Relaxed structures from a DFT study of the reaction SiH2Cl* → SiHCl* + H* (decomposition of an adsorbed fragment; the group's H moves to a surface Si atom that is two bonds from its site, and its Si atom bonds to a surface Si atom that is bonded to its site) at two neighbouring rebonded atoms at a step's foot (Si-SiH2Cl and Si-Cl) on otherwise clean Si(001)-2×1 with rebonded SB steps

They can include metastable forms and reference structures, such as a clean host or a free molecule. Learned potentials proposed many of the starting structures, and made any amorphous part.

A slab (Cl2H66Si205), relaxed in r2SCAN+rVV10 with the first 128 atoms held:
273
Lattice="15.3748 0 0 0 30.7495 0 0 0 25" pbc="T T F"
H 1.922 0.789 6
H 5.766 0.789 6
H 9.609 0.789 6
H 13.453 0.789 6
H 1.922 3.055 6
H 5.766 3.055 6
H 9.609 3.055 6
H 13.453 3.055 6
H 1.922 4.633 6
H 5.766 4.633 6
H 9.609 4.633 6
H 13.453 4.633 6
H 1.922 6.899 6
H 5.766 6.899 6
H 9.609 6.899 6
H 13.453 6.899 6
H 1.922 8.476 6
H 5.766 8.476 6
H 9.609 8.476 6
H 13.453 8.476 6
H 1.922 10.742 6
H 5.766 10.742 6
H 9.609 10.742 6
H 13.453 10.742 6
H 1.922 12.32 6
H 5.766 12.32 6
H 9.609 12.32 6
H 13.453 12.32 6
H 1.922 14.586 6
H 5.766 14.586 6
H 9.609 14.586 6
H 13.453 14.586 6
H 1.922 16.164 6
H 5.766 16.164 6
H 9.609 16.164 6
H 13.453 16.164 6
H 1.922 18.43 6
H 5.766 18.43 6
H 9.609 18.43 6
H 13.453 18.43 6
H 1.922 20.007 6
H 5.766 20.007 6
H 9.609 20.007 6
H 13.453 20.007 6
H 1.922 22.273 6
H 5.766 22.273 6
H 9.609 22.273 6
H 13.453 22.273 6
H 1.922 23.851 6
H 5.766 23.851 6
H 9.609 23.851 6
H 13.453 23.851 6
H 1.922 26.117 6
H 5.766 26.117 6
H 9.609 26.117 6
H 13.453 26.117 6
H 1.922 27.695 6
H 5.766 27.695 6
H 9.609 27.695 6
H 13.453 27.695 6
H 1.922 29.961 6
H 5.766 29.961 6
H 9.609 29.961 6
H 13.453 29.961 6
Si 1.922 1.922 6.968
Si 5.766 1.922 6.968
Si 9.609 1.922 6.968
Si 13.453 1.922 6.968
Si 1.922 5.766 6.968
Si 5.766 5.766 6.968
Si 9.609 5.766 6.968
Si 13.453 5.766 6.968
Si 1.922 9.609 6.968
Si 5.766 9.609 6.968
Si 9.609 9.609 6.968
Si 13.453 9.609 6.968
Si 1.922 13.453 6.968
Si 5.766 13.453 6.968
Si 9.609 13.453 6.968
Si 13.453 13.453 6.968
Si 1.922 17.297 6.968
Si 5.766 17.297 6.968
Si 9.609 17.297 6.968
Si 13.453 17.297 6.968
Si 1.922 21.14 6.968
Si 5.766 21.14 6.968
Si 9.609 21.14 6.968
Si 13.453 21.14 6.968
Si 1.922 24.984 6.968
Si 5.766 24.984 6.968
Si 9.609 24.984 6.968
Si 13.453 24.984 6.968
Si 1.922 28.828 6.968
Si 5.766 28.828 6.968
Si 9.609 28.828 6.968
Si 13.453 28.828 6.968
Si 0 1.922 8.327
Si 3.844 1.922 8.327
Si 7.687 1.922 8.327
Si 11.531 1.922 8.327
Si 0 5.766 8.327
Si 3.844 5.766 8.327
Si 7.687 5.766 8.327
Si 11.531 5.766 8.327
Si 0 9.609 8.327
Si 3.844 9.609 8.327
Si 7.687 9.609 8.327
Si 11.531 9.609 8.327
Si 0 13.453 8.327
Si 3.844 13.453 8.327
Si 7.687 13.453 8.327
Si 11.531 13.453 8.327
Si 0 17.297 8.327
Si 3.844 17.297 8.327
Si 7.687 17.297 8.327
Si 11.531 17.297 8.327
Si 0 21.14 8.327
Si 3.844 21.14 8.327
Si 7.687 21.14 8.327
Si 11.531 21.14 8.327
Si 0 24.984 8.327
Si 3.844 24.984 8.327
Si 7.687 24.984 8.327
Si 11.531 24.984 8.327
Si 0 28.828 8.327
Si 3.844 28.828 8.327
Si 7.687 28.828 8.327
Si 11.531 28.828 8.327
Si 3.847 3.838 9.63
Si 7.687 3.848 9.614
Si 11.529 3.837 9.629
Si 0 3.854 9.614
Si 0.002 11.514 9.642
Si 3.835 11.531 9.592
Si 7.705 11.532 9.595
Si 11.541 11.514 9.632
Si 3.829 26.907 9.618
Si 7.638 26.922 9.618
Si 11.516 26.906 9.618
Si 15.326 26.922 9.618
Si 3.859 15.379 9.671
Si 7.669 15.379 9.671
Si 11.548 15.375 9.681
Si 15.354 15.374 9.68
Si 3.873 19.217 9.713
Si 7.657 19.219 9.717
Si 11.56 19.217 9.713
Si 15.344 19.219 9.716
Si 3.883 23.063 9.668
Si 7.681 23.06 9.674
Si 11.572 23.063 9.668
Si 15.368 23.06 9.673
Si 0.008 7.718 9.798
Si 3.824 7.699 9.777
Si 7.699 7.702 9.765
Si 11.531 7.712 9.802
Si 0.003 30.734 9.792
Si 3.845 30.722 9.784
Si 7.69 30.733 9.792
Si 11.533 30.722 9.785
Si 5.769 11.649 10.841
Si 1.917 3.84 10.943
Si 5.777 3.817 10.944
Si 9.599 3.806 10.94
Si 13.459 3.842 10.945
Si 1.946 11.435 10.928
Si 9.603 11.432 10.918
Si 1.887 26.932 10.887
Si 9.573 26.931 10.887
Si 13.455 11.551 10.967
Si 1.923 15.342 10.976
Si 9.602 15.341 10.976
Si 1.923 19.205 11.016
Si 9.611 19.209 11.016
Si 1.944 23.068 10.957
Si 9.633 23.069 10.958
Si 5.726 26.863 10.971
Si 13.414 26.862 10.971
Si 5.764 15.447 11.065
Si 13.451 15.403 11.093
Si 5.784 23.027 11.078
Si 13.472 23.022 11.08
Si 5.765 7.743 11.153
Si 9.593 7.742 11.242
Si 13.461 7.741 11.24
Si 5.762 19.231 11.186
Si 13.448 19.22 11.185
Si 1.929 30.692 11.227
Si 5.761 30.683 11.225
Si 9.619 30.693 11.226
Si 13.453 30.679 11.226
Si 1.929 7.734 11.267
Si 9.608 13.35 12.195
Si 1.934 13.353 12.199
Si 1.913 25.036 12.205
Si 9.602 25.035 12.206
Si 5.769 9.874 12.277
Si 5.772 13.478 12.302
Si 1.924 17.249 12.326
Si 9.605 17.252 12.326
Si 1.939 21.165 12.304
Si 9.627 21.167 12.307
Si 5.703 1.998 12.445
Si 9.675 2 12.45
Si 5.802 5.699 12.416
Si 9.571 5.667 12.419
Si 13.448 13.432 12.366
Si 5.789 24.981 12.358
Si 13.477 24.979 12.357
Si 2.013 2.001 12.456
Si 13.367 1.994 12.453
Si 1.8 5.667 12.471
Si 13.575 5.678 12.472
Si 13.468 9.817 12.544
Si 1.839 28.633 12.541
Si 9.526 28.635 12.536
Si 1.983 9.781 12.632
Si 9.525 9.78 12.611
Si 5.773 17.277 12.569
Si 13.458 17.261 12.569
Si 5.753 21.188 12.563
Si 13.441 21.18 12.565
Si 5.869 28.622 12.552
Si 13.557 28.618 12.555
Si 0 2.909 13.204
Si 3.814 4.746 13.182
Si 11.568 4.741 13.187
Si 3.849 27.727 13.346
Si 11.533 27.728 13.343
Si 7.686 2.593 13.544
Si 0.057 13.048 13.586
Si 11.481 13.015 13.598
Si 3.831 13.055 13.552
Si 7.716 13.086 13.559
Si 3.8 25.274 13.573
Si 11.489 25.28 13.574
Si 0.038 25.476 13.614
Si 7.725 25.48 13.614
Si 7.682 4.977 13.655
Si 11.502 10.523 13.733
Si 0.023 10.579 13.735
Si 4.016 10.583 13.735
Si 7.516 10.61 13.737
Si 7.793 17.138 13.84
Si 0.109 17.158 13.835
Si 3.749 17.166 13.824
Si 11.432 17.191 13.826
Si 0.108 21.271 13.791
Si 7.792 21.28 13.789
Si 3.73 21.373 13.828
Si 11.42 21.388 13.832
Si 3.856 2.531 13.859
Si 11.528 2.525 13.859
Si -0.001 5.139 13.937
Si 0.028 27.977 13.99
Si 7.715 27.98 13.983
Si 0.951 23.459 14.422
Si 8.643 23.467 14.419
Si 10.609 15.032 14.524
Si 0.775 15.022 14.747
Si 3.072 15.026 14.707
Si 3.063 19.261 14.742
Si 10.726 19.282 14.721
Si 0.793 19.227 14.818
Si 8.463 19.226 14.801
Si 8.361 15.024 14.865
H 7.684 5.524 15.041
Si 3.178 23.425 15.044
H 5.778 8.364 15.097
Si 10.871 23.436 15.054
Si 5.773 9.854 15.202
Cl 11.532 9.851 15.7
Cl 5.769 10.335 17.214

A slab (Cl2H66Si205), relaxed in r2SCAN+rVV10 with the first 128 atoms held:
273
Lattice="15.3748 0 0 0 30.7495 0 0 0 25" pbc="T T F"
H 1.922 0.789 6
H 5.766 0.789 6
H 9.609 0.789 6
H 13.453 0.789 6
H 1.922 3.055 6
H 5.766 3.055 6
H 9.609 3.055 6
H 13.453 3.055 6
H 1.922 4.633 6
H 5.766 4.633 6
H 9.609 4.633 6
H 13.453 4.633 6
H 1.922 6.899 6
H 5.766 6.899 6
H 9.609 6.899 6
H 13.453 6.899 6
H 1.922 8.476 6
H 5.766 8.476 6
H 9.609 8.476 6
H 13.453 8.476 6
H 1.922 10.742 6
H 5.766 10.742 6
H 9.609 10.742 6
H 13.453 10.742 6
H 1.922 12.32 6
H 5.766 12.32 6
H 9.609 12.32 6
H 13.453 12.32 6
H 1.922 14.586 6
H 5.766 14.586 6
H 9.609 14.586 6
H 13.453 14.586 6
H 1.922 16.164 6
H 5.766 16.164 6
H 9.609 16.164 6
H 13.453 16.164 6
H 1.922 18.43 6
H 5.766 18.43 6
H 9.609 18.43 6
H 13.453 18.43 6
H 1.922 20.007 6
H 5.766 20.007 6
H 9.609 20.007 6
H 13.453 20.007 6
H 1.922 22.273 6
H 5.766 22.273 6
H 9.609 22.273 6
H 13.453 22.273 6
H 1.922 23.851 6
H 5.766 23.851 6
H 9.609 23.851 6
H 13.453 23.851 6
H 1.922 26.117 6
H 5.766 26.117 6
H 9.609 26.117 6
H 13.453 26.117 6
H 1.922 27.695 6
H 5.766 27.695 6
H 9.609 27.695 6
H 13.453 27.695 6
H 1.922 29.961 6
H 5.766 29.961 6
H 9.609 29.961 6
H 13.453 29.961 6
Si 1.922 1.922 6.968
Si 5.766 1.922 6.968
Si 9.609 1.922 6.968
Si 13.453 1.922 6.968
Si 1.922 5.766 6.968
Si 5.766 5.766 6.968
Si 9.609 5.766 6.968
Si 13.453 5.766 6.968
Si 1.922 9.609 6.968
Si 5.766 9.609 6.968
Si 9.609 9.609 6.968
Si 13.453 9.609 6.968
Si 1.922 13.453 6.968
Si 5.766 13.453 6.968
Si 9.609 13.453 6.968
Si 13.453 13.453 6.968
Si 1.922 17.297 6.968
Si 5.766 17.297 6.968
Si 9.609 17.297 6.968
Si 13.453 17.297 6.968
Si 1.922 21.14 6.968
Si 5.766 21.14 6.968
Si 9.609 21.14 6.968
Si 13.453 21.14 6.968
Si 1.922 24.984 6.968
Si 5.766 24.984 6.968
Si 9.609 24.984 6.968
Si 13.453 24.984 6.968
Si 1.922 28.828 6.968
Si 5.766 28.828 6.968
Si 9.609 28.828 6.968
Si 13.453 28.828 6.968
Si 0 1.922 8.327
Si 3.844 1.922 8.327
Si 7.687 1.922 8.327
Si 11.531 1.922 8.327
Si 0 5.766 8.327
Si 3.844 5.766 8.327
Si 7.687 5.766 8.327
Si 11.531 5.766 8.327
Si 0 9.609 8.327
Si 3.844 9.609 8.327
Si 7.687 9.609 8.327
Si 11.531 9.609 8.327
Si 0 13.453 8.327
Si 3.844 13.453 8.327
Si 7.687 13.453 8.327
Si 11.531 13.453 8.327
Si 0 17.297 8.327
Si 3.844 17.297 8.327
Si 7.687 17.297 8.327
Si 11.531 17.297 8.327
Si 0 21.14 8.327
Si 3.844 21.14 8.327
Si 7.687 21.14 8.327
Si 11.531 21.14 8.327
Si 0 24.984 8.327
Si 3.844 24.984 8.327
Si 7.687 24.984 8.327
Si 11.531 24.984 8.327
Si 0 28.828 8.327
Si 3.844 28.828 8.327
Si 7.687 28.828 8.327
Si 11.531 28.828 8.327
Si 3.846 3.834 9.616
Si 11.532 3.833 9.616
Si 0.001 3.853 9.615
Si 7.688 3.854 9.616
Si 0 11.514 9.641
Si 3.832 11.531 9.591
Si 7.7 11.532 9.594
Si 11.533 11.516 9.637
Si 3.831 26.907 9.619
Si 7.641 26.922 9.62
Si 11.518 26.907 9.618
Si 15.327 26.922 9.619
Si 3.859 15.379 9.669
Si 7.668 15.379 9.667
Si 11.558 15.375 9.675
Si 15.36 15.375 9.677
Si 3.871 19.217 9.712
Si 7.657 19.218 9.717
Si 11.557 19.214 9.717
Si 15.342 19.217 9.717
Si 3.884 23.063 9.668
Si 7.681 23.06 9.674
Si 11.568 23.062 9.67
Si 15.367 23.06 9.673
Si 0.006 7.721 9.801
Si 3.831 7.698 9.786
Si 7.7 7.706 9.772
Si 11.525 7.712 9.811
Si 0.003 30.735 9.793
Si 3.846 30.723 9.784
Si 7.69 30.735 9.793
Si 11.533 30.723 9.784
Si 5.765 11.648 10.84
Si 1.923 3.838 10.938
Si 5.767 3.849 10.943
Si 9.61 3.84 10.939
Si 13.454 3.843 10.941
Si 1.944 11.436 10.928
Si 9.591 11.444 10.928
Si 1.888 26.933 10.888
Si 9.577 26.935 10.889
Si 13.453 11.557 10.965
Si 1.927 15.344 10.976
Si 9.609 15.346 10.959
Si 1.922 19.205 11.015
Si 9.607 19.197 11.023
Si 1.944 23.068 10.957
Si 9.629 23.066 10.962
Si 5.728 26.865 10.972
Si 13.415 26.861 10.972
Si 5.763 15.444 11.06
Si 13.46 15.407 11.085
Si 5.786 23.026 11.08
Si 13.471 23.019 11.08
Si 5.773 7.734 11.171
Si 13.457 7.753 11.245
Si 5.76 19.229 11.181
Si 13.447 19.212 11.189
Si 1.932 30.695 11.229
Si 5.763 30.686 11.227
Si 9.618 30.697 11.23
Si 13.45 30.683 11.227
Si 1.929 7.739 11.266
Si 9.589 7.739 11.262
Si 1.935 13.356 12.196
Si 9.599 13.368 12.186
Si 1.915 25.036 12.205
Si 9.598 25.037 12.204
Si 5.776 9.875 12.279
Si 5.777 13.477 12.298
Si 9.607 17.239 12.323
Si 1.926 17.25 12.326
Si 1.94 21.165 12.303
Si 9.624 21.159 12.313
Si 13.449 13.442 12.356
Si 5.792 24.982 12.359
Si 13.479 24.976 12.357
Si 2.032 2.005 12.458
Si 5.665 2.002 12.454
Si 9.717 2.006 12.458
Si 13.351 1.998 12.454
Si 1.815 5.666 12.462
Si 5.871 5.697 12.459
Si 9.5 5.668 12.464
Si 13.559 5.681 12.463
Si 1.84 28.635 12.542
Si 9.528 28.637 12.543
Si 1.984 9.785 12.636
Si 9.532 9.793 12.624
Si 13.459 9.835 12.553
Si 5.772 17.275 12.558
Si 13.454 17.251 12.573
Si 5.752 21.183 12.562
Si 13.444 21.174 12.564
Si 5.867 28.623 12.556
Si 13.555 28.619 12.555
Si 0.002 2.895 13.194
Si 7.688 2.901 13.194
Si 3.849 4.781 13.189
Si 11.532 4.778 13.195
Si 3.847 27.727 13.349
Si 11.534 27.729 13.352
Si 3.834 13.06 13.547
Si 0.055 13.057 13.583
Si 7.717 13.094 13.562
Si 11.469 13.079 13.578
Si 3.801 25.274 13.573
Si 11.488 25.269 13.57
Si 0.04 25.475 13.615
Si 7.728 25.477 13.616
Si 0.023 10.595 13.728
Si 4.022 10.589 13.735
Si 7.522 10.619 13.738
Si 11.498 10.582 13.743
Si 7.789 17.11 13.818
Si 11.424 17.114 13.826
Si 0.109 17.155 13.834
Si 3.753 17.163 13.821
Si 0.109 21.27 13.791
Si 7.787 21.265 13.797
Si 11.421 21.339 13.831
Si 3.73 21.37 13.827
Si 11.536 2.549 13.905
Si 3.851 2.552 13.905
Si -0.001 5.122 13.911
Si 7.682 5.13 13.91
Si 0.027 27.978 13.989
Si 7.715 27.98 13.988
Si 0.955 23.458 14.42
Si 8.632 23.453 14.425
Si 0.794 15.024 14.739
Si 3.089 15.027 14.719
Si 8.523 19.192 14.714
Si 3.07 19.259 14.743
Si 0.799 19.225 14.814
Si 10.778 19.219 14.763
Si 8.37 15 14.914
Si 10.779 15.002 14.859
Si 3.182 23.424 15.045
Si 10.86 23.407 15.012
H 5.79 8.388 15.137
Si 5.779 9.88 15.212
Cl 11.531 9.92 15.714
H 7.884 15.016 16.323
Cl 5.773 10.411 17.212

A slab (Cl2H66Si205), relaxed in r2SCAN+rVV10 with the first 128 atoms held:
273
Lattice="15.3748 0 0 0 30.7495 0 0 0 25" pbc="T T F"
H 1.922 0.789 6
H 5.766 0.789 6
H 9.609 0.789 6
H 13.453 0.789 6
H 1.922 3.055 6
H 5.766 3.055 6
H 9.609 3.055 6
H 13.453 3.055 6
H 1.922 4.633 6
H 5.766 4.633 6
H 9.609 4.633 6
H 13.453 4.633 6
H 1.922 6.899 6
H 5.766 6.899 6
H 9.609 6.899 6
H 13.453 6.899 6
H 1.922 8.476 6
H 5.766 8.476 6
H 9.609 8.476 6
H 13.453 8.476 6
H 1.922 10.742 6
H 5.766 10.742 6
H 9.609 10.742 6
H 13.453 10.742 6
H 1.922 12.32 6
H 5.766 12.32 6
H 9.609 12.32 6
H 13.453 12.32 6
H 1.922 14.586 6
H 5.766 14.586 6
H 9.609 14.586 6
H 13.453 14.586 6
H 1.922 16.164 6
H 5.766 16.164 6
H 9.609 16.164 6
H 13.453 16.164 6
H 1.922 18.43 6
H 5.766 18.43 6
H 9.609 18.43 6
H 13.453 18.43 6
H 1.922 20.007 6
H 5.766 20.007 6
H 9.609 20.007 6
H 13.453 20.007 6
H 1.922 22.273 6
H 5.766 22.273 6
H 9.609 22.273 6
H 13.453 22.273 6
H 1.922 23.851 6
H 5.766 23.851 6
H 9.609 23.851 6
H 13.453 23.851 6
H 1.922 26.117 6
H 5.766 26.117 6
H 9.609 26.117 6
H 13.453 26.117 6
H 1.922 27.695 6
H 5.766 27.695 6
H 9.609 27.695 6
H 13.453 27.695 6
H 1.922 29.961 6
H 5.766 29.961 6
H 9.609 29.961 6
H 13.453 29.961 6
Si 1.922 1.922 6.968
Si 5.766 1.922 6.968
Si 9.609 1.922 6.968
Si 13.453 1.922 6.968
Si 1.922 5.766 6.968
Si 5.766 5.766 6.968
Si 9.609 5.766 6.968
Si 13.453 5.766 6.968
Si 1.922 9.609 6.968
Si 5.766 9.609 6.968
Si 9.609 9.609 6.968
Si 13.453 9.609 6.968
Si 1.922 13.453 6.968
Si 5.766 13.453 6.968
Si 9.609 13.453 6.968
Si 13.453 13.453 6.968
Si 1.922 17.297 6.968
Si 5.766 17.297 6.968
Si 9.609 17.297 6.968
Si 13.453 17.297 6.968
Si 1.922 21.14 6.968
Si 5.766 21.14 6.968
Si 9.609 21.14 6.968
Si 13.453 21.14 6.968
Si 1.922 24.984 6.968
Si 5.766 24.984 6.968
Si 9.609 24.984 6.968
Si 13.453 24.984 6.968
Si 1.922 28.828 6.968
Si 5.766 28.828 6.968
Si 9.609 28.828 6.968
Si 13.453 28.828 6.968
Si 0 1.922 8.327
Si 3.844 1.922 8.327
Si 7.687 1.922 8.327
Si 11.531 1.922 8.327
Si 0 5.766 8.327
Si 3.844 5.766 8.327
Si 7.687 5.766 8.327
Si 11.531 5.766 8.327
Si 0 9.609 8.327
Si 3.844 9.609 8.327
Si 7.687 9.609 8.327
Si 11.531 9.609 8.327
Si 0 13.453 8.327
Si 3.844 13.453 8.327
Si 7.687 13.453 8.327
Si 11.531 13.453 8.327
Si 0 17.297 8.327
Si 3.844 17.297 8.327
Si 7.687 17.297 8.327
Si 11.531 17.297 8.327
Si 0 21.14 8.327
Si 3.844 21.14 8.327
Si 7.687 21.14 8.327
Si 11.531 21.14 8.327
Si 0 24.984 8.327
Si 3.844 24.984 8.327
Si 7.687 24.984 8.327
Si 11.531 24.984 8.327
Si 0 28.828 8.327
Si 3.844 28.828 8.327
Si 7.687 28.828 8.327
Si 11.531 28.828 8.327
Si 3.848 3.834 9.616
Si 11.534 3.834 9.615
Si 0.003 3.853 9.616
Si 7.689 3.854 9.617
Si 0 11.514 9.642
Si 3.828 11.531 9.588
Si 7.703 11.533 9.591
Si 11.53 11.515 9.64
Si 3.83 26.907 9.619
Si 7.64 26.922 9.62
Si 11.518 26.907 9.618
Si 15.327 26.922 9.619
Si 3.858 15.379 9.668
Si 7.668 15.379 9.666
Si 11.557 15.375 9.675
Si 15.359 15.375 9.676
Si 3.871 19.218 9.711
Si 7.656 19.218 9.716
Si 11.557 19.214 9.717
Si 15.342 19.217 9.717
Si 3.884 23.063 9.668
Si 7.681 23.06 9.674
Si 11.569 23.062 9.67
Si 15.367 23.06 9.673
Si 0.007 7.722 9.803
Si 3.832 7.699 9.788
Si 7.698 7.706 9.774
Si 11.523 7.712 9.813
Si 0.004 30.735 9.793
Si 3.846 30.722 9.783
Si 7.691 30.735 9.793
Si 11.534 30.722 9.783
Si 5.764 11.649 10.826
Si 1.926 3.839 10.939
Si 5.769 3.85 10.944
Si 9.613 3.837 10.938
Si 13.455 3.842 10.94
Si 1.944 11.436 10.931
Si 9.588 11.441 10.933
Si 1.887 26.933 10.888
Si 9.577 26.933 10.889
Si 13.452 11.557 10.966
Si 1.925 15.346 10.975
Si 9.607 15.345 10.959
Si 1.922 19.206 11.015
Si 9.607 19.197 11.023
Si 1.944 23.068 10.956
Si 9.63 23.065 10.962
Si 5.728 26.865 10.972
Si 13.414 26.861 10.972
Si 5.763 15.446 11.057
Si 13.459 15.408 11.085
Si 5.786 23.026 11.079
Si 13.471 23.019 11.08
Si 5.772 7.737 11.178
Si 13.457 7.752 11.247
Si 5.76 19.23 11.18
Si 13.447 19.213 11.19
Si 1.933 30.696 11.229
Si 5.762 30.684 11.225
Si 9.621 30.693 11.226
Si 13.451 30.682 11.226
Si 1.931 7.74 11.27
Si 9.587 7.738 11.266
Si 1.933 13.358 12.195
Si 9.596 13.366 12.188
Si 1.915 25.036 12.205
Si 9.598 25.035 12.205
Si 5.771 9.888 12.274
Si 5.776 13.477 12.288
Si 9.606 17.239 12.322
Si 1.925 17.252 12.325
Si 1.94 21.166 12.303
Si 9.624 21.159 12.313
Si 5.663 1.999 12.45
Si 13.448 13.444 12.356
Si 5.791 24.982 12.358
Si 13.479 24.976 12.358
Si 2.036 2.005 12.458
Si 9.724 2 12.454
Si 13.353 1.998 12.453
Si 1.819 5.666 12.464
Si 5.872 5.697 12.462
Si 9.502 5.665 12.465
Si 13.56 5.679 12.464
Si 1.841 28.635 12.541
Si 9.529 28.635 12.542
Si 1.983 9.788 12.643
Si 9.525 9.792 12.636
Si 13.455 9.835 12.554
Si 5.771 17.277 12.556
Si 13.454 17.251 12.573
Si 5.752 21.184 12.561
Si 13.444 21.175 12.564
Si 5.868 28.623 12.556
Si 13.556 28.62 12.555
Si 0.005 2.892 13.192
Si 7.691 2.887 13.18
Si 3.853 4.783 13.196
Si 11.534 4.776 13.196
Si 3.848 27.727 13.349
Si 11.535 27.727 13.351
Si 3.837 13.066 13.541
Si 0.054 13.064 13.582
Si 7.71 13.095 13.56
Si 11.468 13.079 13.578
Si 3.801 25.274 13.573
Si 11.488 25.268 13.57
Si 0.04 25.476 13.615
Si 7.728 25.477 13.616
Si 0.019 10.599 13.729
Si 4.028 10.593 13.738
Si 7.501 10.614 13.749
Si 11.495 10.583 13.745
Si 7.788 17.114 13.817
Si 11.423 17.115 13.825
Si 0.109 17.158 13.834
Si 3.754 17.168 13.819
Si 0.109 21.271 13.791
Si 7.787 21.266 13.797
Si 11.421 21.341 13.831
Si 3.731 21.374 13.827
Si 11.538 2.545 13.905
Si 3.854 2.551 13.906
Si 0.001 5.117 13.909
Si 7.684 5.107 13.901
Si 0.028 27.978 13.989
Si 7.715 27.98 13.987
Si 0.957 23.459 14.42
Si 8.631 23.454 14.425
Si 0.793 15.028 14.744
Si 3.09 15.03 14.714
Si 8.521 19.195 14.718
Si 3.068 19.262 14.74
Si 0.798 19.227 14.814
Si 10.776 19.22 14.762
Si 8.367 15.004 14.909
Si 10.776 15.003 14.856
Si 3.183 23.425 15.048
Si 10.859 23.407 15.014
Si 5.759 9.99 15.31
Cl 5.747 7.919 15.478
Cl 11.532 9.924 15.718
H 7.883 15.018 16.32
H 5.756 10.506 16.708
